Relaxed structures from a DFT study of these cases:
- a 2-atom Mo cluster on TiN(111), with a full layer of O in the places of the next N, and H on one O in three
- a single Mo adatom on TiN(111), with a full layer of O in the places of the next N, and H on one O in three
- a 3-atom Mo cluster on TiN(111), with a full layer of O in the places of the next N, and H on one O in three
- a 4-atom Mo cluster on TiN(111), with a full layer of O in the places of the next N, and H on one O in three
- a 5-atom Mo cluster on TiN(111), with a full layer of O in the places of the next N, and H on one O in three
- a 6-atom Mo cluster on TiN(111), with a full layer of O in the places of the next N, and H on one O in three

They can include metastable forms and reference structures, such as a clean host or a free molecule. Learned potentials proposed many of the starting structures, and made any amorphous part.

A slab (H4Mo6N36O24Ti48), relaxed in RPBE with the first 48 atoms held:
118
Lattice="10.3475 0 0 -5.1737 8.9612 0 0 0 28.8" pbc="T T F"
O 4.307 1.491 2
O 9.481 1.491 2
O 1.72 2.984 2
O 6.894 2.984 2
O -0.866 4.478 2
O 4.307 4.478 2
O 1.72 5.971 2
O 6.894 5.971 2
O -0.866 7.465 2
O 4.307 7.465 2
O -3.454 8.958 2
O 1.72 8.958 2
Ti 0.858 1.491 2.95
Ti 6.032 1.491 2.95
Ti 3.445 2.984 2.95
Ti 8.619 2.984 2.95
Ti 0.858 4.478 2.95
Ti 6.032 4.478 2.95
Ti -1.729 5.971 2.95
Ti 3.445 5.971 2.95
Ti 0.858 7.465 2.95
Ti 6.031 7.465 2.95
Ti -1.729 8.958 2.95
Ti 3.445 8.958 2.95
N 2.583 1.491 4.17
N 7.756 1.491 4.17
N -0.004 2.984 4.17
N 5.17 2.984 4.17
N 2.583 4.478 4.17
N 7.756 4.478 4.17
N -0.004 5.971 4.17
N 5.17 5.971 4.17
N -2.591 7.465 4.17
N 2.583 7.465 4.17
N -0.004 8.958 4.17
N 5.17 8.958 4.17
Ti 4.307 1.491 5.389
Ti 9.481 1.491 5.389
Ti 1.72 2.984 5.389
Ti 6.894 2.984 5.389
Ti -0.866 4.478 5.389
Ti 4.307 4.478 5.389
Ti 1.72 5.971 5.389
Ti 6.894 5.971 5.389
Ti -0.866 7.465 5.389
Ti 4.307 7.465 5.389
Ti -3.454 8.958 5.389
Ti 1.72 8.958 5.389
N 6.034 1.492 6.644
N 6.034 4.476 6.649
N 3.445 5.968 6.646
N 0.859 7.462 6.644
N -1.734 8.959 6.647
N 0.855 1.499 6.655
N -1.721 2.984 6.652
N 3.444 2.985 6.651
N 0.852 4.472 6.653
N -1.732 5.971 6.653
N 6.032 7.468 6.651
N 3.449 8.957 6.65
Ti 0.002 0.011 7.919
Ti 2.58 1.488 7.893
Ti 7.759 1.494 7.883
Ti -0.006 2.987 7.949
Ti 5.167 2.98 7.907
Ti 2.569 4.476 7.915
Ti 7.763 4.469 7.918
Ti -0.002 5.972 7.885
Ti 5.171 5.973 7.884
Ti -2.589 7.469 7.912
Ti 2.587 7.462 7.898
Ti -0.01 8.959 7.886
N 4.299 1.504 9.128
N 6.891 2.995 9.129
N 4.314 4.47 9.142
N -3.449 5.983 9.147
N 1.736 5.959 9.124
N -0.881 7.459 9.129
N 4.295 7.463 9.144
N -3.454 8.954 9.146
N 1.742 8.953 9.111
N -0.862 1.504 9.169
N 1.702 2.985 9.169
N -0.864 4.464 9.171
Ti 6.074 1.477 10.235
Ti 0.842 7.425 10.232
Ti 3.443 0.048 10.287
Ti 8.663 0.051 10.348
Ti 3.372 2.997 10.34
Ti -1.703 5.901 10.35
Ti 0.9 1.431 10.37
Ti 8.53 2.965 10.373
Ti 6.074 4.548 10.353
Ti 0.884 4.553 10.365
Ti 3.483 5.895 10.36
Ti 5.946 7.468 10.35
O 2.581 4.481 11.413
O 7.752 4.478 11.413
O 5.168 5.97 11.394
O 0.069 8.917 11.412
O 5.167 8.957 11.414
O -0.016 2.991 11.55
O 5.17 3.007 11.477
O 2.607 7.444 11.483
O -2.626 7.455 11.491
O 7.655 1.423 11.572
O 2.633 1.477 11.589
O -0.02 6.092 11.563
H 5.122 2.88 12.466
H -0.034 3.007 12.518
H 2.442 7.51 12.463
H -2.581 7.583 12.479
Mo 6.249 0.748 13.216
Mo -0.113 7.663 13.208
Mo 3.538 0.943 13.575
Mo 5.109 1.642 15.218
Mo -1.493 8.192 15.211
Mo 0.817 8.44 15.538

A slab (H4Mo6N36O24Ti48), relaxed in PBEsol with the first 48 atoms held:
118
Lattice="10.3475 0 0 -5.1737 8.9612 0 0 0 28.8" pbc="T T F"
O 4.307 1.491 2
O 9.481 1.491 2
O 1.72 2.984 2
O 6.894 2.984 2
O -0.866 4.478 2
O 4.307 4.478 2
O 1.72 5.971 2
O 6.894 5.971 2
O -0.866 7.465 2
O 4.307 7.465 2
O -3.454 8.958 2
O 1.72 8.958 2
Ti 0.858 1.491 2.95
Ti 6.032 1.491 2.95
Ti 3.445 2.984 2.95
Ti 8.619 2.984 2.95
Ti 0.858 4.478 2.95
Ti 6.032 4.478 2.95
Ti -1.729 5.971 2.95
Ti 3.445 5.971 2.95
Ti 0.858 7.465 2.95
Ti 6.031 7.465 2.95
Ti -1.729 8.958 2.95
Ti 3.445 8.958 2.95
N 2.583 1.491 4.17
N 7.756 1.491 4.17
N -0.004 2.984 4.17
N 5.17 2.984 4.17
N 2.583 4.478 4.17
N 7.756 4.478 4.17
N -0.004 5.971 4.17
N 5.17 5.971 4.17
N -2.591 7.465 4.17
N 2.583 7.465 4.17
N -0.004 8.958 4.17
N 5.17 8.958 4.17
Ti 4.307 1.491 5.389
Ti 9.481 1.491 5.389
Ti 1.72 2.984 5.389
Ti 6.894 2.984 5.389
Ti -0.866 4.478 5.389
Ti 4.307 4.478 5.389
Ti 1.72 5.971 5.389
Ti 6.894 5.971 5.389
Ti -0.866 7.465 5.389
Ti 4.307 7.465 5.389
Ti -3.454 8.958 5.389
Ti 1.72 8.958 5.389
N 0.854 1.5 6.609
N 6.034 1.493 6.598
N -1.719 2.986 6.606
N 3.444 2.984 6.606
N 0.851 4.47 6.607
N 6.034 4.477 6.605
N -1.733 5.972 6.608
N 3.446 5.967 6.6
N 0.859 7.462 6.597
N 6.032 7.468 6.606
N -1.736 8.959 6.602
N 3.45 8.957 6.605
Ti 0.002 0.011 7.84
Ti 2.578 1.487 7.82
Ti 7.761 1.497 7.808
Ti 5.168 2.982 7.833
Ti 2.569 4.476 7.835
Ti 7.763 4.468 7.84
Ti -0.002 5.97 7.81
Ti 5.171 5.973 7.814
Ti -2.592 7.472 7.841
Ti 2.59 7.457 7.822
Ti -0.012 8.959 7.805
Ti -0.007 2.987 7.876
N 4.295 1.504 9.021
N 6.891 3.002 9.02
N 4.312 4.473 9.036
N -3.449 5.982 9.042
N 1.743 5.954 9.011
N -0.883 7.458 9.019
N 4.295 7.463 9.038
N -3.455 8.952 9.041
N 1.743 8.954 8.997
N -0.863 1.504 9.062
N 1.702 2.986 9.061
N -0.865 4.463 9.065
Ti 6.068 1.489 10.088
Ti 0.855 7.419 10.08
Ti 3.446 0.039 10.158
Ti 8.663 0.045 10.211
Ti 0.897 1.427 10.23
Ti 3.375 3.006 10.204
Ti 8.525 2.965 10.238
Ti 6.072 4.544 10.226
Ti 0.886 4.557 10.226
Ti -1.711 5.9 10.215
Ti 3.48 5.899 10.233
Ti 5.946 7.469 10.223
O 2.579 4.481 11.246
O 7.752 4.477 11.249
O 5.167 5.97 11.227
O 0.091 8.912 11.2
O 5.164 8.958 11.248
O 5.169 3.006 11.302
O -2.63 7.449 11.319
O 2.599 7.448 11.306
O 7.65 1.422 11.4
O 2.612 1.491 11.414
O -0.016 2.991 11.362
O -0.015 6.091 11.389
H 5.128 2.8 12.298
H -0.02 3.002 12.334
H -2.532 7.619 12.316
H 2.349 7.551 12.283
Mo 6.251 0.738 12.94
Mo -0.124 7.664 12.92
Mo 3.566 0.931 13.251
Mo 5.103 1.61 14.91
Mo -1.514 8.217 14.888
Mo 0.774 8.418 15.215
